Relaxed structures from a DFT study of P substituting for Cu at the coincidence interface of Al-terminated θ-CuAl2(001) with two sheets of graphene

They can include metastable forms and reference structures, such as a clean host or a free molecule. Learned potentials proposed many of the starting structures, and made any amorphous part.

A periodic cell (64 Al, 31 Cu and 1 P atoms), relaxed in r2SCAN+rVV10:
96
Lattice="11.9776 0 0 0 11.9776 0 0 0 9.5793" pbc="T T T"
Al 3.945 11.009 -0.001
Cu 5.99 -0.001 1.194
Cu 2.992 2.993 1.195
Cu 8.982 2.998 1.195
Cu 0.001 5.987 1.195
Cu 5.989 5.987 1.195
Cu 2.997 8.98 1.195
Cu 8.986 8.984 1.196
P 0.003 11.976 1.195
Al 3.942 0.961 2.391
Al 9.866 0.985 2.438
Al 6.938 2.046 2.391
Al 0.978 2.116 2.441
Al 11.012 3.945 2.396
Al 5.041 3.951 2.393
Al 2.044 5.038 2.393
Al 8.026 5.046 2.396
Al 3.951 6.932 2.397
Al 9.934 6.936 2.394
Al 0.967 8.034 2.392
Al 6.936 8.027 2.395
Al 5.04 9.931 2.394
Al 10.997 9.863 2.445
Al 2.116 10.993 2.441
Al 8.037 11.014 2.393
Cu 0 0 3.561
Cu 5.99 0.001 3.588
Cu 3.017 3.008 3.601
Cu 8.967 3.018 3.6
Cu 0.001 5.99 3.588
Cu 5.989 5.989 3.591
Cu 3.011 8.959 3.602
Cu 8.963 8.965 3.602
Al 2.042 0.945 4.785
Al 8.03 0.951 4.798
Al 5.037 2.041 4.792
Al 11.031 2.046 4.787
Al 0.948 3.948 4.8
Al 6.933 3.952 4.793
Al 3.954 5.043 4.79
Al 9.943 5.036 4.79
Al 2.037 6.941 4.792
Al 8.027 6.931 4.793
Al 5.045 8.025 4.794
Al 11.029 8.029 4.802
Al 0.947 9.933 4.785
Al 6.942 9.936 4.789
Al 3.95 11.025 4.797
Al 9.94 11.028 4.787
Cu 0.001 -0.001 5.986
Cu 2.995 2.996 5.983
Cu 8.981 2.996 5.984
Cu 0.001 5.988 5.985
Cu 5.989 5.988 5.985
Cu 2.996 8.981 5.985
Cu 8.983 8.981 5.986
Cu 5.99 11.976 5.984
Al 3.948 0.95 7.169
Al 9.937 0.947 7.185
Al 0.945 2.044 7.184
Al 6.941 2.041 7.176
Al 11.027 3.949 7.168
Al 5.042 3.952 7.177
Al 2.037 5.037 7.18
Al 8.025 5.045 7.176
Al 3.952 6.931 7.176
Al 9.94 6.94 7.179
Al 0.952 8.027 7.171
Al 6.938 8.024 7.176
Al 5.038 9.936 7.177
Al 11.033 9.933 7.186
Al 2.041 11.027 7.185
Al 8.03 11.026 7.17
Cu 0.001 0 8.41
Cu 5.988 0 8.38
Cu 3.009 3.015 8.368
Cu 8.961 3.011 8.367
Cu -0.001 5.989 8.381
Cu 5.989 5.989 8.379
Cu 3.021 8.963 8.368
Cu 8.968 8.963 8.369
Al 2.115 0.978 9.53
Al 10.993 2.114 9.528
Al 0.986 9.855 9.526
Al 9.861 11.002 9.53
Al 8.033 0.968 9.577
Al 5.039 2.047 9.576
Al 0.963 3.942 9.575
Al 6.933 3.949 9.573
Al 3.951 5.041 9.574
Al 9.935 5.04 9.574
Al 2.042 6.937 9.574
Al 8.025 6.938 9.576
Al 5.048 8.027 9.576
Al 11.016 8.034 9.576
Al 6.939 9.932 9.578

A periodic cell (64 Al, 31 Cu and 1 P atoms), relaxed in r2SCAN+rVV10:
96
Lattice="11.9776 0 0 0 11.9776 0 0 0 9.5793" pbc="T T T"
Al 1.986 1 0.021
Al 4.982 2.083 0.01
Al 6.92 3.998 0.01
Al 3.933 5.077 0.002
Al 9.936 5.074 0.002
Al 2.03 6.978 0.004
Al 0.999 10.016 0.014
Cu 5.887 0.035 1.196
P 9.257 0.087 1.186
Cu 2.965 3.039 1.202
Cu 8.968 3.047 1.221
Cu 5.974 6.022 1.201
Cu 11.969 6.026 1.201
Cu 2.968 9.015 1.204
Cu 8.967 8.994 1.182
Al 3.894 0.996 2.414
Al 1.006 2.024 2.399
Al 6.878 2.125 2.449
Al 4.999 4.006 2.405
Al 11.02 4.033 2.402
Al 2.03 5.074 2.398
Al 8.013 5.095 2.417
Al 3.934 6.974 2.4
Al 9.935 6.975 2.402
Al 0.971 8.037 2.423
Al 6.919 8.054 2.389
Al 4.989 9.971 2.393
Al 1.997 11.053 2.39
Al 11.089 9.959 2.465
Al 7.767 10.852 2.514
Al 10.374 1.385 2.64
Cu 0.069 0.014 3.594
Cu 5.959 0.059 3.602
Cu 2.979 3.045 3.604
Cu 8.963 3.068 3.628
Cu 5.973 6.036 3.601
Cu 11.973 6.013 3.607
Cu 3 9.011 3.6
Cu 8.983 9.011 3.586
Al 2.057 0.996 4.807
Al 8.044 0.987 4.803
Al 5.014 2.088 4.791
Al 0.963 3.992 4.798
Al 6.937 4.002 4.796
Al 3.94 5.076 4.797
Al 9.926 5.088 4.818
Al 2.045 6.972 4.8
Al 8.016 6.982 4.785
Al 5.017 8.054 4.794
Al 11.024 8.061 4.766
Al 0.975 9.969 4.78
Al 3.934 11.059 4.792
Al 9.949 11.087 4.766
Al 6.901 9.941 4.881
Al 11.084 2.132 5.015
Cu 0.034 0.036 5.997
Cu 5.968 0.038 5.986
Cu 2.996 3.044 5.997
Cu 8.977 3.052 6.011
Cu 0.003 6.029 5.991
Cu 5.977 6.024 5.99
Cu 2.995 9.011 5.989
Cu 8.973 9.008 5.966
Al 11.068 9.928 6.995
Al 6.903 2.114 7.082
Al 3.929 0.993 7.185
Al 9.941 0.964 7.219
Al 0.977 2.081 7.21
Al 5.015 3.998 7.191
Al 11.027 3.997 7.216
Al 2.049 5.087 7.188
Al 8.019 5.077 7.195
Al 3.941 6.979 7.189
Al 9.927 6.972 7.162
Al 0.957 8.061 7.185
Al 6.936 8.052 7.179
Al 5.011 9.967 7.185
Al 2.056 11.057 7.182
Al 8.036 11.07 7.171
Cu 5.949 0.016 8.37
Cu 0.062 0.052 8.398
Cu 2.998 3.039 8.384
Cu 8.983 3.048 8.39
Cu 5.974 6.021 8.379
Cu 11.972 6.037 8.374
Cu 2.977 9.007 8.38
Cu 8.963 8.993 8.352
Al 10.366 10.666 9.385
Al 7.728 1.231 9.452
Al 11.087 2.089 9.523
Al 6.881 9.934 9.532
Al 0.968 4.016 9.555
Al 8.014 6.957 9.565
Al 5.003 8.047 9.578
Al 11.021 8.018 9.572
Al 3.889 11.058 9.568

A periodic cell (64 Al and 32 Cu atoms), relaxed in r2SCAN+rVV10:
96
Lattice="11.9776 0 0 0 11.9776 0 0 0 9.5793" pbc="T T T"
Al 2.036 0.991 0.005
Al 8.024 0.993 0.004
Al 5.032 2.079 0.004
Al 11.021 2.079 0.006
Al 0.949 3.984 0.004
Al 6.938 3.985 0.004
Al 3.945 5.073 0.004
Al 9.934 5.073 0.005
Al 2.037 6.98 0.004
Al 8.026 6.98 0.003
Al 5.033 8.068 0.004
Al 11.021 8.069 0.004
Al 0.949 9.973 0.003
Al 6.938 9.973 0.003
Al 3.944 11.062 0.004
Al 9.931 11.064 0.002
Cu 5.985 0.037 1.202
Cu 11.973 0.038 1.202
Cu 2.99 3.032 1.202
Cu 8.979 3.032 1.203
Cu 5.986 6.026 1.201
Cu 11.975 6.026 1.202
Cu 2.99 9.021 1.201
Cu 8.979 9.021 1.201
Al 3.943 0.99 2.399
Al 9.93 0.988 2.401
Al 0.95 2.079 2.4
Al 6.939 2.079 2.4
Al 5.031 3.985 2.399
Al 11.02 3.985 2.4
Al 2.038 5.073 2.4
Al 8.027 5.074 2.4
Al 3.944 6.979 2.398
Al 9.932 6.979 2.398
Al 0.95 8.068 2.399
Al 6.939 8.067 2.399
Al 5.03 9.974 2.399
Al 11.02 9.975 2.398
Al 2.037 11.062 2.399
Al 8.024 11.06 2.4
Cu 5.984 0.038 3.596
Cu 11.974 0.038 3.597
Cu 2.992 3.032 3.597
Cu 8.981 3.032 3.597
Cu 5.984 6.027 3.597
Cu 11.974 6.027 3.596
Cu 2.991 9.02 3.596
Cu 8.98 9.02 3.596
Al 2.037 0.991 4.795
Al 8.026 0.991 4.795
Al 5.032 2.079 4.794
Al 11.02 2.079 4.795
Al 0.949 3.984 4.794
Al 6.938 3.984 4.794
Al 3.945 5.073 4.794
Al 9.934 5.073 4.795
Al 2.037 6.98 4.794
Al 8.026 6.979 4.794
Al 5.032 8.068 4.795
Al 11.021 8.068 4.793
Al 0.949 9.973 4.793
Al 6.937 9.973 4.793
Al 3.945 11.062 4.794
Al 9.932 11.063 4.793
Cu 5.985 0.037 5.991
Cu 11.974 0.037 5.991
Cu 2.99 3.032 5.991
Cu 8.979 3.032 5.993
Cu 5.986 6.026 5.991
Cu 11.975 6.026 5.991
Cu 2.99 9.021 5.991
Cu 8.979 9.021 5.99
Al 3.944 0.99 7.188
Al 9.931 0.989 7.189
Al 0.95 2.079 7.189
Al 6.939 2.078 7.189
Al 5.031 3.985 7.188
Al 11.021 3.986 7.189
Al 2.038 5.074 7.189
Al 8.027 5.074 7.19
Al 3.944 6.979 7.188
Al 9.933 6.98 7.187
Al 0.95 8.068 7.188
Al 6.939 8.068 7.188
Al 5.032 9.974 7.189
Al 11.019 9.974 7.188
Al 2.038 11.063 7.189
Al 8.026 11.063 7.188
Cu 5.984 0.038 8.386
Cu 11.973 0.038 8.386
Cu 2.991 3.032 8.386
Cu 8.981 3.032 8.387
Cu 5.984 6.027 8.386
Cu 11.973 6.027 8.386
Cu 2.991 9.02 8.386
Cu 8.98 9.02 8.385

A periodic cell (60 Al, 80 C, 29 Cu and 1 P atoms), relaxed in r2SCAN+rVV10 with the first 58 atoms held:
170
Lattice="5.9905 5.9905 0 -11.981 5.9905 0 -0.4196 -0.4196 19.7198" pbc="T T T"
C -1.664 1.918 14.944
C -3.055 2.309 14.935
C 0.729 2.502 14.941
C -0.66 2.914 14.92
C -5.859 3.106 14.927
C -7.25 3.51 14.918
C -1.061 4.307 14.917
C -2.451 4.716 14.936
C -7.655 4.902 14.927
C -9.041 5.315 14.938
C -0.06 5.302 14.94
C -5.254 5.507 14.93
C 3.722 5.499 14.941
C 2.335 5.91 14.925
C -2.864 6.102 14.932
C -4.254 6.506 14.918
C -9.45 6.704 14.92
C -10.842 7.105 14.925
C 1.934 7.302 14.92
C -8.452 7.706 14.935
C 0.545 7.71 14.938
C -4.659 7.897 14.932
C -6.044 8.309 14.936
C -2.257 8.504 14.942
C -8.843 9.097 14.944
C -6.454 9.7 14.917
C -7.846 10.1 14.92
C -5.459 10.701 14.94
C -1.261 0.516 14.996
C 1.737 3.51 14.996
C -3.456 3.708 14.985
C -4.858 4.113 14.963
C 1.332 4.911 14.953
C -6.648 5.902 14.963
C -11.84 6.102 14.953
C -0.46 6.701 14.998
C -1.862 7.109 14.981
C -7.053 7.305 14.985
C -3.652 8.898 14.981
C -4.059 10.301 14.998
Cu -1.098 0.675 17.244
Cu 1.895 3.673 17.244
Cu -3.961 3.789 17.232
Cu -6.971 6.799 17.232
Cu -0.973 6.787 17.231
Cu -3.974 9.788 17.231
Al -3.086 1.701 18.49
Al -6.033 2.825 18.484
Al -0.11 2.755 18.494
Al -7.935 4.728 18.484
Al -1.942 4.727 18.487
Al 3.975 4.66 18.494
Al -10.982 5.792 18.486
Al -4.933 5.828 18.483
Al 1.022 5.769 18.486
Al -9.06 7.675 18.49
Al -3.03 7.73 18.478
Al -6.034 8.819 18.487
Al 1.439 2.102 1.1
Al -1.55 3.217 1.089
Al -5.64 5.133 1.078
Al 0.34 5.12 1.098
Al -8.628 6.223 1.088
Al -2.641 6.236 1.093
Al 3.327 6.212 1.102
Al -4.531 8.128 1.088
Al 1.454 8.12 1.096
Al -7.535 9.212 1.088
Al -1.539 9.225 1.099
Al -5.637 11.104 1.099
Cu -0.608 1.165 2.274
Cu -3.599 4.183 2.264
Cu 2.395 4.159 2.272
Cu -6.583 7.173 2.263
Cu -0.596 7.177 2.273
Cu -3.588 10.169 2.294
Al -2.629 2.13 3.445
Al 0.348 3.204 3.444
Al -1.552 5.141 3.442
Al 1.424 6.214 3.449
Al -5.636 3.216 3.469
Al -7.557 5.136 3.465
Al 4.433 5.127 3.473
Al -10.551 6.191 3.468
Al -4.538 6.227 3.454
Al -8.638 8.112 3.456
Al -2.627 8.149 3.468
Al -5.615 9.207 3.465
Cu -3.576 4.154 4.629
Cu 2.371 4.192 4.636
Cu -0.608 1.179 4.672
Cu -6.589 7.171 4.652
Cu -0.595 7.168 4.676
Cu -3.594 10.164 4.731
Al -4.545 2.13 5.827
Al 1.452 2.139 5.803
Al -1.54 3.225 5.81
Al -5.617 5.135 5.79
Al 0.339 5.125 5.82
Al -8.63 6.216 5.792
Al -2.655 6.205 5.803
Al 3.344 6.215 5.828
Al -4.549 8.121 5.796
Al -7.569 9.204 5.794
Al -1.555 9.23 5.823
Al -5.643 11.095 5.81
Cu -0.562 1.152 7.126
Cu -3.587 4.162 7.078
Cu 2.384 4.183 7.087
Cu -6.59 7.172 7.107
Cu -0.638 7.195 7.135
Al -2.644 2.089 8.072
Al -5.63 3.242 8.086
Al 0.324 3.255 8.07
Al -7.439 5.094 8.09
Al -1.529 5.09 8.071
Al 4.421 5.117 8.093
Al -4.592 6.137 8.128
Al -10.432 6.33 8.083
Al 1.46 6.273 8.072
Al -2.765 7.974 8.093
Al -8.613 8.174 8.113
Al -5.751 9.26 8.083
P -3.591 10.154 8.724
C -1.651 1.852 11.645
C -4.451 2.647 11.648
C -2.055 3.246 11.641
C -3.448 3.651 11.642
C 0.34 3.845 11.643
C -1.052 4.249 11.645
C 2.736 4.443 11.64
C 1.344 4.848 11.638
C -3.852 5.043 11.646
C 3.741 5.447 11.648
C -1.457 5.642 11.648
C 0.94 6.242 11.641
C 3.336 6.84 11.647
C 1.944 7.245 11.646
C -8.84 9.041 11.649
C -0.258 1.448 11.658
C 0.745 2.451 11.654
C -5.844 3.052 11.667
C -6.249 4.444 11.678
C -7.642 4.847 11.708
C -5.246 5.447 11.656
C -10.442 5.642 11.724
C -11.834 6.046 11.686
C -2.85 6.047 11.657
C -8.046 6.24 11.684
C -9.439 6.644 11.692
C -0.453 6.647 11.653
C -5.65 6.841 11.664
C -7.043 7.244 11.666
C -3.254 7.44 11.684
C -4.647 7.845 11.689
C -9.843 8.037 11.664
C -0.857 8.038 11.674
C -2.25 8.444 11.707
C -7.446 8.637 11.661
C -5.051 9.237 11.72
C -6.443 9.64 11.685
C -2.654 9.835 11.744
C -6.847 11.033 11.675
C -4.047 10.239 11.752
Cu -1.043 0.732 19.606
Cu 1.954 3.727 19.609
Cu -4.002 3.768 19.597
Cu -6.995 6.763 19.594
Cu -1.005 6.761 19.6
Cu -3.998 9.755 19.609

A periodic cell (60 Al, 80 C and 30 Cu atoms), relaxed in r2SCAN+rVV10 with the first 58 atoms held:
170
Lattice="5.9905 5.9905 0 -11.981 5.9905 0 -0.4196 -0.4196 19.7198" pbc="T T T"
C -1.664 1.918 14.944
C -3.055 2.309 14.935
C 0.729 2.502 14.941
C -0.66 2.914 14.92
C -5.859 3.106 14.927
C -7.25 3.51 14.918
C -1.061 4.307 14.917
C -2.451 4.716 14.936
C -7.655 4.902 14.927
C -9.041 5.315 14.938
C -0.06 5.302 14.94
C -5.254 5.507 14.93
C 3.722 5.499 14.941
C 2.335 5.91 14.925
C -2.864 6.102 14.932
C -4.254 6.506 14.918
C -9.45 6.704 14.92
C -10.842 7.105 14.925
C 1.934 7.302 14.92
C -8.452 7.706 14.935
C 0.545 7.71 14.938
C -4.659 7.897 14.932
C -6.044 8.309 14.936
C -2.257 8.504 14.942
C -8.843 9.097 14.944
C -6.454 9.7 14.917
C -7.846 10.1 14.92
C -5.459 10.701 14.94
C -1.261 0.516 14.996
C 1.737 3.51 14.996
C -3.456 3.708 14.985
C -4.858 4.113 14.963
C 1.332 4.911 14.953
C -6.648 5.902 14.963
C -11.84 6.102 14.953
C -0.46 6.701 14.998
C -1.862 7.109 14.981
C -7.053 7.305 14.985
C -3.652 8.898 14.981
C -4.059 10.301 14.998
Cu -1.098 0.675 17.244
Cu 1.895 3.673 17.244
Cu -3.961 3.789 17.232
Cu -6.971 6.799 17.232
Cu -0.973 6.787 17.231
Cu -3.974 9.788 17.231
Al -3.086 1.701 18.49
Al -6.033 2.825 18.484
Al -0.11 2.755 18.494
Al -7.935 4.728 18.484
Al -1.942 4.727 18.487
Al 3.975 4.66 18.494
Al -10.982 5.792 18.486
Al -4.933 5.828 18.483
Al 1.022 5.769 18.486
Al -9.06 7.675 18.49
Al -3.03 7.73 18.478
Al -6.034 8.819 18.487
Al 1.438 2.108 1.108
Al -1.548 3.216 1.098
Al -5.631 5.135 1.09
Al 0.341 5.121 1.11
Al -8.626 6.226 1.102
Al -2.637 6.23 1.101
Al 3.326 6.205 1.108
Al -4.532 8.125 1.102
Al 1.457 8.125 1.102
Al -7.543 9.211 1.101
Al -1.533 9.225 1.108
Al -5.643 11.103 1.107
Cu -0.609 1.168 2.29
Cu -3.59 4.179 2.287
Cu 2.389 4.162 2.297
Cu -6.582 7.172 2.291
Cu -0.592 7.172 2.292
Cu -3.587 10.168 2.29
Al -2.634 2.142 3.47
Al -5.623 3.211 3.478
Al 0.36 3.203 3.481
Al -7.549 5.143 3.48
Al -1.56 5.141 3.478
Al 4.423 5.129 3.481
Al -10.547 6.203 3.472
Al -4.556 6.207 3.474
Al 1.432 6.2 3.479
Al -8.618 8.132 3.48
Al -2.626 8.133 3.474
Al -5.619 9.198 3.479
Cu -0.601 1.173 4.681
Cu -3.593 4.175 4.682
Cu 2.395 4.17 4.695
Cu -6.59 7.171 4.691
Cu -0.596 7.168 4.689
Cu -3.589 10.161 4.686
Al -4.537 2.128 5.843
Al 1.447 2.12 5.844
Al -1.538 3.228 5.833
Al -5.644 5.121 5.841
Al -2.647 6.221 5.847
Al 3.342 6.222 5.845
Al -4.542 8.113 5.848
Al -1.538 9.214 5.847
Al -5.645 11.104 5.833
Al 0.349 5.121 5.853
Al -8.64 6.217 5.85
Al -7.537 9.215 5.856
Cu -0.598 1.18 7.124
Cu -3.593 4.176 7.13
Cu 2.4 4.175 7.149
Cu -6.598 7.172 7.148
Cu -0.596 7.165 7.143
Cu -3.588 10.156 7.134
Al -2.654 2.119 8.098
Al -5.659 3.245 8.101
Al 0.326 3.244 8.1
Al -7.501 5.083 8.096
Al -1.514 5.085 8.094
Al 4.479 5.105 8.098
Al -10.535 6.211 8.109
Al -4.525 6.24 8.101
Al 1.497 6.269 8.092
Al -8.706 8.062 8.086
Al -2.683 8.076 8.095
Al -5.665 9.25 8.098
C -0.278 1.466 11.612
C -1.671 1.871 11.614
C 0.725 2.47 11.613
C -4.471 2.665 11.616
C -5.864 3.07 11.613
C -2.075 3.265 11.616
C -3.468 3.669 11.616
C 0.321 3.863 11.616
C -1.072 4.268 11.619
C -6.269 4.463 11.619
C 2.716 4.462 11.611
C -7.661 4.867 11.614
C 1.324 4.866 11.612
C -3.872 5.061 11.614
C -5.266 5.465 11.615
C 3.72 5.466 11.613
C -10.461 5.661 11.613
C -1.476 5.66 11.613
C -11.855 6.065 11.614
C -2.87 6.065 11.617
C -8.066 6.26 11.616
C 0.92 6.26 11.612
C -9.458 6.664 11.619
C -0.473 6.665 11.613
C -5.67 6.859 11.615
C 3.316 6.859 11.618
C -7.062 7.263 11.616
C 1.924 7.263 11.619
C -3.274 7.457 11.619
C -4.666 7.861 11.618
C -9.863 8.056 11.618
C -0.877 8.056 11.611
C -2.27 8.46 11.612
C -7.466 8.656 11.616
C -8.86 9.06 11.614
C -5.07 9.255 11.614
C -6.463 9.659 11.618
C -2.675 9.854 11.612
C -4.066 10.258 11.613
C -6.868 11.052 11.617
Cu -1.042 0.731 19.617
Cu 1.95 3.729 19.62
Cu -3.999 3.766 19.607
Cu -6.995 6.763 19.608
Cu -1.005 6.763 19.612
Cu -3.997 9.755 19.611

A periodic cell (60 Al, 80 C, 29 Cu and 1 P atoms), relaxed in r2SCAN+rVV10 with the first 58 atoms held:
170
Lattice="5.9905 5.9905 0 -11.981 5.9905 0 -0.4196 -0.4196 19.7198" pbc="T T T"
C -1.664 1.918 14.944
C -3.055 2.309 14.935
C 0.729 2.502 14.941
C -0.66 2.914 14.92
C -5.859 3.106 14.927
C -7.25 3.51 14.918
C -1.061 4.307 14.917
C -2.451 4.716 14.936
C -7.655 4.902 14.927
C -9.041 5.315 14.938
C -0.06 5.302 14.94
C -5.254 5.507 14.93
C 3.722 5.499 14.941
C 2.335 5.91 14.925
C -2.864 6.102 14.932
C -4.254 6.506 14.918
C -9.45 6.704 14.92
C -10.842 7.105 14.925
C 1.934 7.302 14.92
C -8.452 7.706 14.935
C 0.545 7.71 14.938
C -4.659 7.897 14.932
C -6.044 8.309 14.936
C -2.257 8.504 14.942
C -8.843 9.097 14.944
C -6.454 9.7 14.917
C -7.846 10.1 14.92
C -5.459 10.701 14.94
C -1.261 0.516 14.996
C 1.737 3.51 14.996
C -3.456 3.708 14.985
C -4.858 4.113 14.963
C 1.332 4.911 14.953
C -6.648 5.902 14.963
C -11.84 6.102 14.953
C -0.46 6.701 14.998
C -1.862 7.109 14.981
C -7.053 7.305 14.985
C -3.652 8.898 14.981
C -4.059 10.301 14.998
Cu -1.098 0.675 17.244
Cu 1.895 3.673 17.244
Cu -3.961 3.789 17.232
Cu -6.971 6.799 17.232
Cu -0.973 6.787 17.231
Cu -3.974 9.788 17.231
Al -3.086 1.701 18.49
Al -6.033 2.825 18.484
Al -0.11 2.755 18.494
Al -7.935 4.728 18.484
Al -1.942 4.727 18.487
Al 3.975 4.66 18.494
Al -10.982 5.792 18.486
Al -4.933 5.828 18.483
Al 1.022 5.769 18.486
Al -9.06 7.675 18.49
Al -3.03 7.73 18.478
Al -6.034 8.819 18.487
Al 1.444 2.103 1.1
Al -1.545 3.216 1.088
Al -5.628 5.136 1.082
Al 0.34 5.118 1.097
Al -8.621 6.226 1.089
Al -2.643 6.234 1.091
Al 3.326 6.202 1.1
Al -4.536 8.125 1.088
Al 1.461 8.126 1.091
Al -7.543 9.208 1.093
Al -1.531 9.236 1.098
Al -5.643 11.092 1.099
Cu -0.603 1.16 2.272
Cu -3.59 4.178 2.266
Cu 2.392 4.159 2.276
Cu -6.581 7.172 2.289
Cu -0.594 7.18 2.266
Cu -3.586 10.169 2.268
Al -2.637 2.148 3.445
Al -1.553 5.128 3.442
Al 1.442 6.193 3.447
Al -5.625 3.224 3.46
Al 0.358 3.211 3.452
Al -7.542 5.148 3.466
Al 4.429 5.117 3.468
Al -10.529 6.221 3.463
Al -4.564 6.206 3.461
Al -8.605 8.129 3.468
Al -2.642 8.116 3.458
Al -5.623 9.194 3.465
Cu -0.617 1.188 4.637
Cu -0.575 7.152 4.631
Cu -3.584 4.168 4.665
Cu 2.392 4.174 4.676
Cu -6.584 7.168 4.727
Cu -3.588 10.163 4.657
Al -4.542 2.127 5.824
Al 1.434 2.118 5.805
Al -1.539 3.228 5.808
Al -5.652 5.126 5.803
Al 0.347 5.114 5.814
Al -8.626 6.216 5.802
Al -2.626 6.223 5.796
Al 3.35 6.215 5.834
Al -4.54 8.119 5.797
Al -7.521 9.202 5.813
Al -1.553 9.188 5.796
Al -5.625 11.13 5.798
Cu -0.605 1.181 7.088
Cu 2.424 4.139 7.132
Cu -3.615 4.205 7.117
Cu -0.587 7.16 7.081
Cu -3.585 10.162 7.112
Al -2.685 2.124 8.07
Al -5.643 3.2 8.095
Al 0.319 3.247 8.07
Al -7.495 5.009 8.103
Al -1.519 5.102 8.068
Al 4.473 5.119 8.088
Al -10.58 6.191 8.109
Al 1.496 6.232 8.07
Al -4.426 6.312 8.07
Al -8.752 8.018 8.083
Al -2.593 8.134 8.105
Al -5.653 9.304 8.11
P -6.588 7.162 8.734
C -0.37 1.415 11.641
C -1.763 1.82 11.638
C 0.633 2.419 11.648
C -4.563 2.615 11.649
C -2.167 3.214 11.641
C 0.229 3.812 11.643
C -1.164 4.216 11.643
C 1.232 4.815 11.643
C -1.569 5.61 11.644
C 0.828 6.209 11.637
C -0.565 6.613 11.639
C 3.224 6.808 11.645
C 1.832 7.212 11.644
C -0.969 8.006 11.645
C -5.957 3.019 11.654
C -3.56 3.618 11.652
C -6.361 4.413 11.683
C 2.625 4.411 11.657
C -7.754 4.817 11.684
C -3.965 5.011 11.674
C -5.358 5.415 11.708
C 3.628 5.414 11.653
C -10.553 5.609 11.659
C -11.947 6.013 11.65
C -2.962 6.014 11.667
C -8.158 6.21 11.716
C -9.55 6.613 11.683
C -5.761 6.807 11.743
C -7.155 7.212 11.749
C -3.366 7.406 11.678
C -4.759 7.809 11.71
C -9.955 8.005 11.674
C -2.363 8.409 11.656
C -7.559 8.605 11.721
C -8.951 9.008 11.684
C -5.163 9.202 11.683
C -6.556 9.607 11.691
C -2.767 9.804 11.663
C -4.159 10.206 11.665
C -6.96 11 11.662
Cu -1.039 0.726 19.608
Cu 1.949 3.728 19.607
Cu -3.995 3.766 19.594
Cu -6.995 6.763 19.603
Cu -1.007 6.767 19.6
Cu -3.997 9.755 19.599
